Relaxed surfaces of GaSbCdTe (Pmn21)

Miller indices refer to the conventional cell with roughly a = 4.5 Å, b = 8.9 Å, c = 6.3 Å. A slab's termination, or an adsorbate's site, needn't be the most stable one. Unless it was free, the lattice is the bulk crystal's, which may come from another functional.

A (010) slab (4 Cd, 4 Ga, 4 Sb and 4 Te atoms), relaxed in r2SCAN+rVV10:
16
Lattice="4.3986 0 0 0 6.3425 0 0 0 29.9382" pbc="T T F"
Te 0 1.303 6.996
Cd 2.199 2.845 7.741
Ga 0 0.141 9.388
Sb 2.199 4.982 9.472
Sb 0 1.782 11.477
Ga 2.199 3.285 11.501
Cd 0 0.045 13.639
Te 2.199 4.62 13.806
Te 0 1.448 16.132
Cd 2.199 3.217 16.299
Ga 0 0.113 18.437
Sb 2.199 4.953 18.461
Sb 0 1.81 20.466
Ga 2.199 3.312 20.55
Cd 0 6.016 22.197
Te 2.199 4.474 22.942

A (100) slab (6 Cd, 6 Ga, 6 Sb and 6 Te atoms), relaxed in r2SCAN+rVV10:
24
Lattice="6.3425 0 0 0 8.9761 0 0 0 25.3764" pbc="T T F"
Te 4.541 3.221 6.893
Sb 5.047 7.969 6.946
Cd 3.556 5.763 7.706
Ga 3.553 0.959 7.764
Cd 6.202 3.205 9.18
Ga 6.253 7.965 9.308
Te 1.297 5.66 9.374
Sb 1.589 1.036 9.487
Te 4.506 3.284 11.507
Sb 4.799 7.915 11.545
Cd 3.049 5.74 11.636
Ga 3.128 0.991 11.656
Cd 6.22 3.236 13.741
Ga 6.299 7.985 13.72
Sb 1.627 1.061 13.832
Te 1.335 5.692 13.87
Sb 4.761 7.94 15.89
Te 4.468 3.316 16.003
Ga 3.081 1.011 16.068
Cd 3.03 5.771 16.196
Ga 0.382 8.017 17.613
Cd 0.384 3.213 17.67
Sb 1.875 1.007 18.43
Te 1.37 5.756 18.484

A (122) slab (10 Cd, 10 Ga, 10 Sb and 10 Te atoms), relaxed in r2SCAN+rVV10 with the first 8 atoms held:
40
Lattice="10.8451 0 0 -3.7093 10.346 0 0 0 23.6221" pbc="T T F"
Cd 3.564 4.059 11.739
Te 0.745 4.212 11.654
Te 7.951 6.928 11.728
Ga 7.231 1.479 11.788
Sb 4.579 1.481 11.883
Cd -0.074 6.932 11.903
Ga 7.161 9.473 11.922
Sb 4.508 9.39 11.969
Te 7.872 6.68 6.883
Sb 0.731 3.775 7.144
Te 4.235 9.485 7.078
Sb 4.377 1.41 7.319
Cd -0.357 6.242 7.748
Cd 6.926 9.091 7.85
Ga 3.203 3.679 7.942
Ga 6.904 1.326 8.025
Cd 7.215 5.454 9.321
Te 4.361 5.521 9.405
Ga -0.003 2.774 9.48
Te 0.712 8.189 9.495
Cd 3.54 8.279 9.58
Ga 3.601 0.386 9.67
Sb 8.184 2.843 9.705
Sb 0.949 0.333 9.768
Te 7.979 2.938 13.927
Te 4.441 5.658 13.918
Cd -0.038 2.847 14.049
Ga 3.665 0.235 14.073
Sb 1.014 0.252 14.1
Sb 1.011 8.156 14.136
Cd 7.285 5.72 14.241
Ga 3.68 8.226 14.236
Cd 3.245 3.889 15.674
Cd 7.084 1.033 15.788
Ga -0.318 6.64 15.765
Ga 7.051 8.94 15.806
Te 4.325 1.431 16.355
Te 0.616 4.287 16.445
Sb 4.541 9.011 16.593
Sb 8.124 6.743 16.717

A (010) slab (6 Cd, 6 Ga, 6 Sb and 6 Te atoms), relaxed in r2SCAN+rVV10 with the first 8 atoms held:
24
Lattice="4.3986 0 0 0 6.3425 0 0 0 38.9143" pbc="T T F"
Te 0 1.394 16.166
Cd 2.199 3.165 16.256
Sb 2.199 4.899 18.421
Ga 0 0.042 18.47
Ga 2.199 3.213 20.444
Sb 0 1.728 20.493
Te 2.199 4.566 22.748
Cd 0 6.336 22.658
Te 0 1.259 7.004
Cd 2.199 2.801 7.746
Ga 0 0.099 9.398
Sb 2.199 4.94 9.471
Sb 0 1.741 11.486
Ga 2.199 3.243 11.497
Cd 0 0.02 13.66
Te 2.199 4.588 13.792
Te 0 1.417 25.122
Cd 2.199 3.191 25.254
Ga 0 0.072 27.417
Sb 2.199 4.913 27.429
Sb 0 1.769 29.444
Ga 2.199 3.27 29.517
Cd 0 5.972 31.168
Te 2.199 4.43 31.91
